Relaxed structures from a DFT study of an adlayer of Cp on Si-terminated HfSi(210) (axes b < c < a)

They can include metastable forms and reference structures, such as a clean host or a free molecule. Learned potentials proposed many of the starting structures, and made any amorphous part.

A slab (C40H40Hf48Si48), relaxed in rev-vdW-DF2 with the first 40 atoms held:
176
Lattice="14.6273 0 0 -0.3528 14.6231 0 0 0 25" pbc="T T F"
Si 0.354 1.42 6
Si 6.852 2.216 6
Si 11.236 5.076 6
Si 3.107 5.872 6
Si 7.491 8.732 6
Si 13.99 9.527 6
Si 3.746 12.387 6
Si 10.244 13.183 6
Hf 12.425 0.544 6.156
Hf 2.293 3.295 6.156
Hf 8.68 4.2 6.156
Hf 13.176 6.951 6.156
Hf 4.935 7.856 6.156
Hf 9.431 10.607 6.156
Hf 1.19 11.512 6.156
Hf 5.686 14.262 6.156
Hf 9.094 0.878 6.669
Hf 13.59 3.629 6.669
Hf 5.349 4.534 6.669
Hf 9.845 7.285 6.669
Hf 1.604 8.19 6.669
Hf 6.1 10.94 6.669
Hf 12.486 11.846 6.669
Hf 2.355 14.596 6.669
Si 4.535 1.957 6.825
Si 11.034 2.753 6.825
Si 0.79 5.613 6.825
Si 7.289 6.409 6.825
Si 11.673 9.269 6.825
Si 3.543 10.065 6.825
Si 7.928 12.925 6.825
Si -0.201 13.721 6.825
Si 4.901 0.217 8.543
Si 9.285 3.077 8.543
Si 1.156 3.873 8.543
Si 5.54 6.732 8.543
Si 12.038 7.528 8.543
Si 1.795 10.388 8.543
Si 8.293 11.184 8.543
Si 12.677 14.044 8.543
Hf 0.339 1.311 8.739
Hf 6.755 2.185 8.749
Hf 11.214 4.974 8.758
Hf 3.012 5.839 8.761
Hf 7.463 8.636 8.761
Hf 13.895 9.493 8.756
Hf 3.721 12.289 8.76
Hf 10.148 13.15 8.753
Hf 11.682 1.629 9.201
Hf 3.396 2.582 9.183
Hf 7.947 5.283 9.151
Hf 14.27 6.232 9.189
Hf 4.199 8.942 9.186
Hf 10.529 9.894 9.173
Hf 0.454 12.596 9.173
Hf 6.788 13.553 9.166
Si 13.483 3.623 9.403
Si 9.121 0.755 9.465
Si 5.374 4.414 9.467
Si 9.727 7.3 9.455
Si 1.631 8.066 9.474
Si 5.983 10.959 9.474
Si 12.514 11.724 9.459
Si 2.24 14.615 9.469
Hf 4.827 0.245 11.168
Hf 9.313 2.999 11.173
Hf 1.074 3.9 11.159
Hf 5.556 6.654 11.171
Hf 11.962 7.547 11.17
Hf 1.832 10.318 11.172
Hf 8.221 11.201 11.175
Hf 12.701 13.961 11.179
Si 7.424 1.062 11.299
Si 13.817 1.938 11.277
Si 3.678 4.721 11.326
Si 10.074 5.608 11.333
Si -0.063 8.398 11.314
Si 6.334 9.263 11.345
Si 10.826 12.029 11.292
Si 2.597 12.939 11.332
Si 7.749 5.192 11.794
Si 0.296 12.55 11.845
Si 6.707 13.372 11.83
Si 11.508 1.588 11.912
Si 3.343 2.406 11.87
Hf 12.313 4.239 11.874
Si 14.22 6.103 11.902
Si 4.013 8.848 11.87
Si 10.497 9.731 11.862
Hf 8.544 7.852 12.197
Hf 9.358 14.147 12.219
Hf 1.35 0.595 12.268
Hf 5.978 3.205 12.266
Hf 2.216 6.826 12.308
Hf 13.135 10.554 12.265
Hf 4.776 11.513 12.261
H 13.575 3.9 13.919
H 8.148 1.83 14.036
H 10.655 11.895 14.007
H 5.655 0.718 14.132
H 3.442 4.551 14.1
H 12.851 8.08 14.133
H 0.683 9.223 14.065
H 13.776 1.958 14.207
C 7.218 2.336 14.241
C 12.552 4.165 14.247
H 2.33 11.03 14.171
H 8.003 12.01 14.177
C 10.089 12.79 14.211
H 3.368 13.546 14.16
C 0.052 1.373 14.313
C 5.91 1.767 14.263
C 2.902 5.463 14.303
H 6.705 6.263 14.264
C 7.512 6.981 14.318
C 7.355 8.384 14.345
H 6.406 8.896 14.289
C 13.079 9.132 14.273
C 14.375 9.726 14.259
C 3.376 11.303 14.284
C 3.909 12.625 14.313
C 8.683 12.849 14.282
H 13.551 13.898 14.291
H 0.774 4.762 14.379
C 1.498 5.57 14.414
H 9.385 5.719 14.408
C 8.9 6.69 14.386
C 8.642 8.974 14.449
C 10.603 14.096 14.412
C -0.241 14.585 14.364
C 1.365 1.878 14.469
H 1.645 2.924 14.52
C 7.11 3.71 14.528
C 3.463 6.755 14.475
H 4.521 7.002 14.479
C 9.598 7.918 14.47
H 8.855 10.035 14.539
C 4.456 10.406 14.511
C 14.227 11.099 14.539
C 8.318 14.195 14.529
H 11.646 14.388 14.455
C 9.854 0.347 14.605
C 2.244 0.771 14.621
C 5.001 2.817 14.557
H 7.951 4.383 14.635
C 1.18 6.926 14.649
H 10.671 7.998 14.592
H 4.387 9.331 14.614
C 12.143 10.159 14.561
H 0.402 11.811 14.644
C 5.293 12.534 14.559
C 1.112 14.214 14.564
H 11.724 2.131 14.714
H 3.937 2.714 14.726
C 5.743 4.018 14.705
H 12.873 6.333 14.747
C 2.39 7.666 14.683
H 11.081 10.026 14.727
C 5.64 11.17 14.668
C 12.856 11.376 14.712
H 1.492 13.215 14.721
H 5.967 13.368 14.686
H 7.322 14.575 14.701
H 3.306 0.815 14.834
H 9.911 1.404 14.839
H 0.187 7.309 14.843
C 11.709 3.196 14.915
C 12.319 5.419 14.931
H 2.479 8.718 14.928
H 6.617 10.782 14.925
H 5.333 4.975 15.005
H 12.433 12.326 15.014
C 10.944 3.85 15.868
C 11.333 5.226 15.885
H 10.19 3.396 16.511
H 10.922 5.991 16.543

A slab (C45H45Hf48Si48), relaxed in rev-vdW-DF2 with the first 40 atoms held:
186
Lattice="14.6273 0 0 -0.3528 14.6231 0 0 0 25" pbc="T T F"
Si 0.354 1.42 6
Si 6.852 2.216 6
Si 11.236 5.076 6
Si 3.107 5.872 6
Si 7.491 8.732 6
Si 13.99 9.527 6
Si 3.746 12.387 6
Si 10.244 13.183 6
Hf 12.425 0.544 6.156
Hf 2.293 3.295 6.156
Hf 8.68 4.2 6.156
Hf 13.176 6.951 6.156
Hf 4.935 7.856 6.156
Hf 9.431 10.607 6.156
Hf 1.19 11.512 6.156
Hf 5.686 14.262 6.156
Hf 9.094 0.878 6.669
Hf 13.59 3.629 6.669
Hf 5.349 4.534 6.669
Hf 9.845 7.285 6.669
Hf 1.604 8.19 6.669
Hf 6.1 10.94 6.669
Hf 12.486 11.846 6.669
Hf 2.355 14.596 6.669
Si 4.535 1.957 6.825
Si 11.034 2.753 6.825
Si 0.79 5.613 6.825
Si 7.289 6.409 6.825
Si 11.673 9.269 6.825
Si 3.543 10.065 6.825
Si 7.928 12.925 6.825
Si -0.201 13.721 6.825
Si 4.901 0.217 8.543
Si 9.285 3.077 8.543
Si 1.156 3.873 8.543
Si 5.54 6.732 8.543
Si 12.038 7.528 8.543
Si 1.795 10.388 8.543
Si 8.293 11.184 8.543
Si 12.677 14.044 8.543
Hf 2.993 5.862 8.743
Hf 13.88 9.513 8.735
Hf 10.149 13.161 8.748
Hf 0.331 1.319 8.751
Hf 6.755 2.188 8.755
Hf 11.207 4.976 8.759
Hf 7.468 8.624 8.753
Hf 3.731 12.285 8.754
Hf 11.693 1.626 9.172
Hf 3.4 2.577 9.169
Hf 7.93 5.283 9.201
Hf 14.277 6.232 9.197
Hf 10.538 9.897 9.167
Hf 0.453 12.597 9.175
Hf 6.785 13.543 9.167
Hf 4.173 8.944 9.255
Si 5.35 4.426 9.387
Si 1.607 8.085 9.414
Si 5.99 10.938 9.392
Si 9.12 0.771 9.457
Si 13.481 3.65 9.462
Si 9.731 7.309 9.459
Si 12.508 11.74 9.459
Si 2.244 14.618 9.462
Hf 4.848 0.235 11.208
Hf 9.329 3.033 11.178
Hf 1.09 3.896 11.185
Si 3.678 4.719 11.234
Hf 5.594 6.651 11.18
Hf 11.973 7.573 11.174
Hf 1.837 10.316 11.166
Hf 8.229 11.219 11.154
Hf 12.711 13.984 11.168
Si 7.451 1.107 11.308
Si 13.839 1.971 11.311
Si 10.099 5.654 11.31
Si -0.075 8.387 11.258
Si 6.317 9.269 11.29
Si 10.829 12.059 11.319
Si 2.579 12.933 11.291
Si 11.543 1.604 11.844
Si 10.509 9.756 11.833
Hf 4.896 11.665 11.789
Si 6.836 13.424 11.85
Si 3.398 2.412 11.854
Hf 6.028 3.346 11.87
Si 7.838 5.277 11.937
Si 14.251 6.075 11.91
Hf 2.198 6.861 11.886
Si 0.277 12.548 11.852
Hf 1.401 0.583 12.224
Hf 12.276 4.253 12.222
Hf 8.537 7.989 12.218
Si 4.019 8.893 12.227
Hf 13.129 10.534 12.213
Hf 9.415 14.218 12.225
H 3.936 14.621 13.519
H 6.119 1.715 13.809
H 3.861 5.91 13.844
H 3.622 12.054 13.779
H 2.178 8.011 13.949
H 2.212 10.793 13.949
H 13.657 1.47 14.106
H 4.308 3.675 14.086
H 10.752 6.288 14.063
H 12.603 8.045 14.092
H 0.506 8.964 14.082
H 6.552 9.705 14.102
H 4.819 10.185 14.117
C 4.571 12.528 14.083
C 4.586 13.977 14.13
C 0.047 1.135 14.25
C 6.329 2.714 14.2
H 1.247 3.045 14.238
H 9.814 3.778 14.175
C 10.861 4.068 14.249
C 11.347 5.404 14.229
H 6.316 6.975 14.16
C 7.341 8.979 14.226
C 12.909 9.083 14.204
C 4.026 9.421 14.185
C 14.246 9.56 14.218
H 10.52 11.991 14.198
C 1.204 1.959 14.295
C 2.866 5.906 14.292
C 1.924 6.984 14.257
C 7.222 7.566 14.251
C 10.017 12.94 14.308
C 5.353 3.74 14.378
C 8.692 9.315 14.435
H 7.853 12.356 14.385
C 8.619 13.127 14.374
C 10.647 14.21 14.4
C 0.103 14.418 14.439
H 11.718 14.395 14.429
C 9.971 0.564 14.505
C 2.325 1.119 14.517
C 11.979 3.221 14.494
C 12.739 5.376 14.457
C 8.512 7.028 14.498
C 12.057 10.187 14.466
H 9.065 10.33 14.512
C 14.216 10.948 14.486
H 14.073 13.56 14.483
C 8.371 14.518 14.482
H 7.746 0.35 14.575
H 10.1 1.628 14.638
C 13.138 4.029 14.602
H 8.723 5.976 14.647
H 13.41 6.22 14.55
C 9.427 8.111 14.597
C 2.758 10.096 14.59
H 10.989 10.138 14.616
C 12.865 11.343 14.621
H 0.452 11.593 14.608
C 1.513 14.401 14.595
H 3.345 1.455 14.678
H 11.948 2.153 14.663
H 14.141 3.702 14.84
H 2.134 13.53 14.791
H 10.476 8.042 14.862
H 12.508 12.332 14.885
C 7.452 3.056 15.005
H 8.346 2.455 15.131
C 5.894 4.691 15.28
C 2.423 4.991 15.272
C 0.952 6.731 15.269
C 5.238 12.099 15.294
C 5.24 14.382 15.292
C 4.339 8.571 15.373
H 5.214 7.943 15.48
H 5.735 0.78 15.637
H 2.939 4.085 15.581
H 0.145 7.401 15.555
C 7.173 4.255 15.673
H 5.362 5.559 15.665
H 5.344 11.081 15.664
C 1.262 5.514 15.879
C 2.432 9.74 15.863
C 5.657 13.22 15.994
H 7.832 4.761 16.377
C 3.422 8.807 16.351
H 1.564 10.082 16.426
H 0.695 5.04 16.68
H 6.196 13.213 16.94
H 3.419 8.352 17.34

A slab (C45H45Hf48Si48), relaxed in rev-vdW-DF2 with the first 40 atoms held:
186
Lattice="14.6273 0 0 -0.3528 14.6231 0 0 0 25" pbc="T T F"
Si 0.354 1.42 6
Si 6.852 2.216 6
Si 11.236 5.076 6
Si 3.107 5.872 6
Si 7.491 8.732 6
Si 13.99 9.527 6
Si 3.746 12.387 6
Si 10.244 13.183 6
Hf 12.425 0.544 6.156
Hf 2.293 3.295 6.156
Hf 8.68 4.2 6.156
Hf 13.176 6.951 6.156
Hf 4.935 7.856 6.156
Hf 9.431 10.607 6.156
Hf 1.19 11.512 6.156
Hf 5.686 14.262 6.156
Hf 9.094 0.878 6.669
Hf 13.59 3.629 6.669
Hf 5.349 4.534 6.669
Hf 9.845 7.285 6.669
Hf 1.604 8.19 6.669
Hf 6.1 10.94 6.669
Hf 12.486 11.846 6.669
Hf 2.355 14.596 6.669
Si 4.535 1.957 6.825
Si 11.034 2.753 6.825
Si 0.79 5.613 6.825
Si 7.289 6.409 6.825
Si 11.673 9.269 6.825
Si 3.543 10.065 6.825
Si 7.928 12.925 6.825
Si -0.201 13.721 6.825
Si 4.901 0.217 8.543
Si 9.285 3.077 8.543
Si 1.156 3.873 8.543
Si 5.54 6.732 8.543
Si 12.038 7.528 8.543
Si 1.795 10.388 8.543
Si 8.293 11.184 8.543
Si 12.677 14.044 8.543
Hf 0.342 1.302 8.737
Hf 6.752 2.192 8.738
Hf 11.213 4.972 8.751
Hf 3.006 5.849 8.753
Hf 7.46 8.641 8.762
Hf 13.899 9.488 8.76
Hf 3.723 12.286 8.763
Hf 10.144 13.16 8.76
Hf 7.934 5.274 9.149
Hf 3.394 2.583 9.163
Hf 14.279 6.226 9.211
Hf 4.203 8.943 9.182
Hf 10.529 9.892 9.167
Hf 0.454 12.599 9.18
Hf 6.787 13.553 9.162
Hf 11.664 1.639 9.287
Si 13.488 3.614 9.331
Si 9.118 0.762 9.47
Si 5.368 4.42 9.454
Si 9.718 7.304 9.452
Si 1.631 8.071 9.484
Si 5.987 10.959 9.482
Si 12.518 11.728 9.451
Si 2.245 14.616 9.459
Hf 4.824 0.256 11.159
Si 13.827 1.935 11.229
Hf 9.28 3.025 11.171
Hf 1.06 3.908 11.151
Hf 5.562 6.667 11.163
Hf 11.962 7.549 11.167
Hf 1.83 10.322 11.181
Hf 8.226 11.226 11.184
Hf 12.726 13.966 11.2
Si 7.413 1.069 11.289
Si 3.679 4.74 11.295
Si 10.07 5.636 11.297
Si -0.064 8.386 11.329
Si 10.854 12.029 11.262
Si 2.603 12.946 11.322
Si 6.347 9.273 11.374
Hf 12.346 4.264 11.601
Si 3.388 2.434 11.831
Si 7.748 5.253 11.805
Si 6.649 13.378 11.808
Si 4.017 8.844 11.856
Si 10.521 9.739 11.858
Si 0.31 12.576 11.865
Si 14.192 6.082 11.972
Hf 1.407 0.647 12.207
Si 11.479 1.648 12.19
Hf 5.99 3.225 12.246
Hf 9.368 14.145 12.174
Hf 2.221 6.827 12.289
Hf 8.566 7.883 12.252
Hf 13.163 10.549 12.278
Hf 4.745 11.502 12.28
H 9.824 4.085 13.488
H 12.513 3.609 13.696
C 11.694 2.82 13.869
H 7.987 11.813 13.88
H 10.664 11.791 13.91
H 8.18 1.842 14.005
H 14.264 2.624 13.988
H 3.527 4.553 14
H 5.695 0.721 14.105
H 0.689 9.128 14.088
H 2.3 10.676 14.082
C 8.639 12.669 14.055
C 10.049 12.653 14.114
H 2.966 13.286 14.123
C 0.34 1.822 14.163
C 5.948 1.769 14.245
C 7.248 2.347 14.206
C 10.412 3.514 14.211
C 2.963 5.443 14.237
C 3.295 11.084 14.239
H 13.363 14.578 14.189
C 0.061 0.43 14.259
H 0.851 4.699 14.291
H 12.844 8.069 14.25
C 13.093 9.126 14.318
C -0.223 9.675 14.271
C 3.635 12.46 14.302
C 1.715 2.011 14.382
H 2.195 2.979 14.421
C 1.559 5.52 14.354
H 6.755 6.357 14.389
C 3.502 6.738 14.444
H 4.556 7.003 14.448
C 7.574 7.065 14.418
C 7.445 8.472 14.42
H 6.511 9.012 14.376
C 10.499 13.95 14.436
C 8.209 13.991 14.373
C 7.118 3.726 14.48
H 9.428 5.778 14.514
C 8.959 6.754 14.466
C 9.68 7.97 14.508
C 8.743 9.039 14.488
C 4.475 10.337 14.505
C 14.312 11.059 14.509
H 7.191 14.333 14.49
C 0.932 14.395 14.545
C 9.711 0.158 14.599
C 2.315 0.747 14.598
C 5.029 2.804 14.553
H 7.928 4.435 14.553
C 1.216 6.863 14.637
H 10.756 8.04 14.608
H 4.538 9.26 14.6
H 8.974 10.095 14.568
C 12.198 10.195 14.584
H 0.527 11.73 14.576
C 5.009 12.562 14.602
H 11.521 14.264 14.606
C 5.754 4.015 14.684
C 2.414 7.621 14.686
C 5.537 11.253 14.715
C 12.952 11.397 14.681
H 3.98 2.672 14.762
H 11.139 10.097 14.782
H 1.051 13.349 14.781
H 5.552 13.48 14.78
H 3.356 0.569 14.853
H 9.731 1.185 14.938
H 13.081 5.737 14.894
H 0.217 7.207 14.874
H 12.568 12.379 14.935
H 5.342 4.971 14.986
H 2.492 8.663 14.973
H 6.547 11.001 15.02
C 12.108 2.252 15.203
H 13.011 1.691 15.396
C 10.178 3.417 15.556
C 12.95 5.474 15.945
H 9.337 3.838 16.104
C 11.216 2.623 16.157
H 0.171 4.316 16.443
H 10.965 6.39 16.441
C 13.832 4.722 16.74
C 11.826 5.798 16.745
H 11.292 2.394 17.218
C 13.254 4.582 18.046
C 12.024 5.242 18.046
H 13.709 4.061 18.886
H 11.342 5.34 18.889

A slab (C45H45Hf48Si48), relaxed in rev-vdW-DF2 with the first 40 atoms held:
186
Lattice="14.6273 0 0 -0.3528 14.6231 0 0 0 25" pbc="T T F"
Si 0.354 1.42 6
Si 6.852 2.216 6
Si 11.236 5.076 6
Si 3.107 5.872 6
Si 7.491 8.732 6
Si 13.99 9.527 6
Si 3.746 12.387 6
Si 10.244 13.183 6
Hf 12.425 0.544 6.156
Hf 2.293 3.295 6.156
Hf 8.68 4.2 6.156
Hf 13.176 6.951 6.156
Hf 4.935 7.856 6.156
Hf 9.431 10.607 6.156
Hf 1.19 11.512 6.156
Hf 5.686 14.262 6.156
Hf 9.094 0.878 6.669
Hf 13.59 3.629 6.669
Hf 5.349 4.534 6.669
Hf 9.845 7.285 6.669
Hf 1.604 8.19 6.669
Hf 6.1 10.94 6.669
Hf 12.486 11.846 6.669
Hf 2.355 14.596 6.669
Si 4.535 1.957 6.825
Si 11.034 2.753 6.825
Si 0.79 5.613 6.825
Si 7.289 6.409 6.825
Si 11.673 9.269 6.825
Si 3.543 10.065 6.825
Si 7.928 12.925 6.825
Si -0.201 13.721 6.825
Si 4.901 0.217 8.543
Si 9.285 3.077 8.543
Si 1.156 3.873 8.543
Si 5.54 6.732 8.543
Si 12.038 7.528 8.543
Si 1.795 10.388 8.543
Si 8.293 11.184 8.543
Si 12.677 14.044 8.543
Hf 0.343 1.311 8.734
Hf 6.755 2.186 8.746
Hf 13.883 9.508 8.73
Hf 11.22 4.974 8.75
Hf 3 5.851 8.758
Hf 7.471 8.625 8.758
Hf 3.737 12.28 8.772
Hf 10.149 13.163 8.752
Hf 11.685 1.634 9.217
Hf 3.392 2.578 9.153
Hf 7.943 5.281 9.154
Hf 14.275 6.232 9.21
Hf 10.534 9.9 9.164
Hf 0.46 12.594 9.165
Hf 6.786 13.548 9.176
Hf 4.189 8.94 9.27
Si 13.489 3.635 9.416
Si 5.37 4.42 9.429
Si 9.739 7.306 9.441
Si 1.62 8.083 9.418
Si 6.001 10.929 9.416
Si 9.12 0.776 9.466
Si 12.514 11.741 9.456
Si 2.249 14.609 9.463
Hf 4.854 0.254 11.17
Hf 9.353 3.035 11.174
Hf 1.085 3.909 11.177
Hf 5.592 6.652 11.179
Hf 11.977 7.574 11.163
Hf 1.867 10.323 11.172
Hf 8.24 11.242 11.162
Hf 12.727 13.974 11.178
Si 7.444 1.139 11.311
Si 13.832 1.961 11.264
Si 3.697 4.714 11.254
Si 10.11 5.648 11.281
Si -0.075 8.414 11.252
Si 10.85 12.059 11.305
Si 2.616 12.943 11.348
Si 6.354 9.257 11.356
Si 3.36 2.414 11.823
Si 7.832 5.284 11.813
Si 10.541 9.771 11.838
Hf 4.923 11.66 11.831
Si 0.307 12.534 11.825
Si 11.547 1.628 11.946
Hf 12.32 4.243 11.932
Si 14.226 6.122 11.947
Hf 2.198 6.858 11.892
Si 6.792 13.476 11.882
Hf 1.377 0.592 12.21
Hf 6.022 3.345 12.168
Hf 8.617 7.936 12.208
Hf 9.41 14.194 12.2
Si 4.024 8.903 12.279
Hf 13.162 10.548 12.261
H 3.624 5.848 13.692
H 11.368 5.782 13.835
H 1.977 7.952 13.85
H 3.917 11.549 13.921
H 3.835 14.135 13.949
H 5.671 0.99 14.123
H 13.59 1.621 14.061
H 0.661 9.095 14.111
H 10.665 11.968 14.095
C 14.573 1.18 14.192
C 5.868 2.049 14.217
H 8.107 2.127 14.228
C 11.661 4.793 14.197
C 2.678 5.87 14.242
C 1.713 6.929 14.193
H 12.824 8.046 14.165
C 14.374 9.646 14.245
C 4.798 12.137 14.237
C 10.097 12.874 14.239
C 1.156 1.905 14.336
C 7.158 2.642 14.285
H 6.691 6.635 14.309
C 7.543 8.696 14.343
C 4.088 9.099 14.293
C 13.062 9.103 14.266
H 6.673 9.331 14.289
H 4.941 9.789 14.293
H 2.379 10.626 14.349
H 7.981 12.122 14.275
C 8.688 12.948 14.293
H 13.787 13.622 14.265
C -0.117 14.426 14.308
H 1.247 2.99 14.356
H 3.836 2.983 14.399
C 4.91 3.089 14.358
C 8.91 6.864 14.44
C 7.556 7.282 14.351
C 8.875 9.156 14.431
C 10.623 14.183 14.387
H 11.67 14.465 14.449
C 9.876 0.454 14.516
C 6.991 4.03 14.47
C 5.608 4.316 14.498
H 13.878 5.089 14.462
H 9.29 5.854 14.512
C 9.726 8.017 14.483
H 9.162 10.2 14.5
C 12.169 10.17 14.547
C 14.291 11.029 14.513
C 4.513 13.523 14.541
C 1.28 14.282 14.524
C 8.329 14.311 14.463
H 7.667 0.04 14.603
C 2.198 0.959 14.552
C 12.994 4.479 14.623
H 7.786 4.744 14.619
H 10.8 8.002 14.62
H 0.504 11.707 14.615
H 9.971 1.52 14.679
H 5.152 5.278 14.704
H 11.108 10.086 14.732
C 12.927 11.361 14.683
H 1.834 13.363 14.697
H 3.234 1.172 14.784
H 9.698 3.861 14.791
C 10.781 3.894 14.89
C 2.903 9.816 14.855
H 12.53 12.326 14.975
C 2.328 5.027 15.312
C 0.809 6.731 15.278
H 5.213 7.386 15.313
C 4.377 8.074 15.335
C 5.613 11.67 15.347
C 12.908 3.423 15.548
H -0.027 7.371 15.541
H 5.955 10.658 15.548
C 11.551 3.072 15.717
H 2.878 4.157 15.66
C 5.161 13.875 15.716
C 1.197 5.575 15.955
H 13.748 2.982 16.081
C 2.611 9.321 16.087
H 5.503 0.228 16.199
C 5.851 12.727 16.205
H 11.18 2.285 16.37
C 3.539 8.253 16.393
H 1.802 9.656 16.735
H 0.676 5.135 16.805
H 6.457 12.687 17.109
H 3.549 7.681 17.32

A slab (C50H50Hf48Si48), relaxed in rev-vdW-DF2 with the first 40 atoms held:
196
Lattice="14.6273 0 0 -0.3528 14.6231 0 0 0 25" pbc="T T F"
Si 0.354 1.42 6
Si 6.852 2.216 6
Si 11.236 5.076 6
Si 3.107 5.872 6
Si 7.491 8.732 6
Si 13.99 9.527 6
Si 3.746 12.387 6
Si 10.244 13.183 6
Hf 12.425 0.544 6.156
Hf 2.293 3.295 6.156
Hf 8.68 4.2 6.156
Hf 13.176 6.951 6.156
Hf 4.935 7.856 6.156
Hf 9.431 10.607 6.156
Hf 1.19 11.512 6.156
Hf 5.686 14.262 6.156
Hf 9.094 0.878 6.669
Hf 13.59 3.629 6.669
Hf 5.349 4.534 6.669
Hf 9.845 7.285 6.669
Hf 1.604 8.19 6.669
Hf 6.1 10.94 6.669
Hf 12.486 11.846 6.669
Hf 2.355 14.596 6.669
Si 4.535 1.957 6.825
Si 11.034 2.753 6.825
Si 0.79 5.613 6.825
Si 7.289 6.409 6.825
Si 11.673 9.269 6.825
Si 3.543 10.065 6.825
Si 7.928 12.925 6.825
Si -0.201 13.721 6.825
Si 4.901 0.217 8.543
Si 9.285 3.077 8.543
Si 1.156 3.873 8.543
Si 5.54 6.732 8.543
Si 12.038 7.528 8.543
Si 1.795 10.388 8.543
Si 8.293 11.184 8.543
Si 12.677 14.044 8.543
Hf 6.748 2.198 8.723
Hf 2.998 5.863 8.745
Hf 13.888 9.505 8.717
Hf 0.32 1.321 8.763
Hf 11.218 4.969 8.776
Hf 7.478 8.62 8.771
Hf 3.733 12.282 8.779
Hf 10.143 13.166 8.751
Hf 3.391 2.587 9.131
Hf 10.528 9.88 9.149
Hf 7.942 5.27 9.153
Hf 14.279 6.246 9.159
Hf 0.459 12.597 9.163
Hf 6.79 13.55 9.159
Hf 11.665 1.637 9.307
Hf 4.195 8.941 9.281
Si 9.116 0.773 9.449
Si 13.464 3.639 9.444
Si 5.364 4.43 9.419
Si 1.63 8.096 9.422
Si 6.009 10.925 9.406
Si 12.523 11.731 9.424
Si 9.737 7.288 9.451
Si 2.236 14.618 9.454
Hf 4.808 0.295 11.149
Hf 11.984 7.557 11.145
Hf 9.329 3.033 11.183
Hf 1.073 3.909 11.164
Si 3.679 4.731 11.228
Hf 5.591 6.655 11.181
Si -0.071 8.455 11.244
Hf 1.874 10.343 11.178
Hf 8.224 11.242 11.179
Si 10.89 11.999 11.2
Hf 12.712 13.959 11.202
Si 7.409 1.154 11.261
Si 13.793 1.946 11.317
Si 10.131 5.615 11.328
Si 6.373 9.245 11.387
Si 2.613 12.965 11.364
Si 3.317 2.44 11.783
Si 7.81 5.267 11.807
Si 14.282 6.18 11.824
Si 10.567 9.731 11.825
Hf 4.902 11.639 11.796
Si 0.306 12.568 11.824
Si 6.653 13.527 11.807
Hf 2.211 6.877 11.922
Hf 12.41 4.316 11.965
Hf 9.321 14.061 12.04
Hf 5.976 3.326 12.125
Hf 1.388 0.615 12.226
Hf 8.638 7.894 12.232
Si 11.401 1.576 12.309
Si 4.027 8.927 12.294
Hf 13.18 10.566 12.27
H 3.561 5.836 13.626
H 7.901 11.432 13.56
H 12.315 6.375 13.718
C 8.511 12.342 13.698
H 1.944 8.013 13.773
H 10.6 11.6 13.766
H 9.687 3.713 13.861
H -0.037 4.892 13.89
H 4.103 11.455 13.877
C 9.904 12.408 13.931
H 3.795 13.996 13.994
H 5.304 0.975 14.063
H 13.797 1.901 14.076
C 7.95 13.614 14.074
C 0.093 1.366 14.221
H 7.822 1.812 14.203
C 5.604 2.011 14.155
C 11.448 2.317 14.215
H 12.269 3.085 14.17
C 1.717 7.02 14.224
H 0.833 9.367 14.162
C 4.926 12.098 14.246
C 1.359 1.98 14.347
C 6.948 2.444 14.251
H 3.687 3.17 14.309
C 4.768 3.152 14.279
C 2.662 5.933 14.253
H 13.096 8.098 14.286
C 4.186 9.094 14.294
C 13.237 9.174 14.323
H 5.074 9.742 14.274
C -0.134 9.834 14.267
H 6.896 13.825 14.255
H 13.727 13.856 14.325
H 1.542 3.053 14.358
C 6.946 3.845 14.439
C 5.601 4.289 14.44
C 13.652 4.691 14.404
C 12.492 5.546 14.402
H 9.459 5.698 14.357
H 6.851 6.442 14.389
C 9.066 6.708 14.38
C 7.704 7.105 14.403
C 9.863 7.877 14.433
C 10.23 13.705 14.351
C 9.019 14.457 14.445
C -0.102 14.59 14.35
H 10.943 7.891 14.495
C 7.662 8.517 14.461
C 8.99 8.997 14.49
H 6.771 9.123 14.509
H 2.553 10.701 14.531
C 14.284 11.211 14.491
C 2.314 0.95 14.558
C 10.181 3.026 14.552
H 7.818 4.463 14.605
H 5.243 5.295 14.632
H 9.265 10.038 14.609
C 12.252 10.161 14.579
H 0.434 11.959 14.562
C 4.507 13.436 14.594
H 11.216 14.065 14.609
C 1.282 14.329 14.553
C 12.896 11.424 14.661
H 1.765 13.373 14.732
H 9.285 0.831 14.849
H 3.362 1.085 14.782
H 11.21 9.975 14.788
H 12.413 12.363 14.908
C 3.067 9.841 14.957
H 5.279 7.287 15.166
C 4.486 8.017 15.278
C 2.425 5.202 15.434
C 0.95 6.946 15.417
C 5.732 11.651 15.369
C 11.741 1.558 15.471
H 6.174 10.67 15.522
H 12.641 0.974 15.647
C 11.835 5.382 15.641
C 13.662 4.033 15.673
H 0.163 7.63 15.716
C 9.81 2.735 15.833
H 2.993 4.347 15.79
C 5.083 13.799 15.802
H 14.423 3.334 16.01
H 10.925 5.881 15.96
C 1.398 5.849 16.153
C 2.838 9.315 16.187
H 5.336 0.137 16.308
C 5.848 12.686 16.277
C 10.787 1.833 16.401
H 8.943 3.13 16.361
C 12.571 4.469 16.42
C 3.734 8.196 16.397
H 2.096 9.667 16.903
H 0.981 5.514 17.1
H 6.432 12.664 17.195
H 3.777 7.589 17.299
H 10.769 1.457 17.424
H 12.303 4.129 17.419
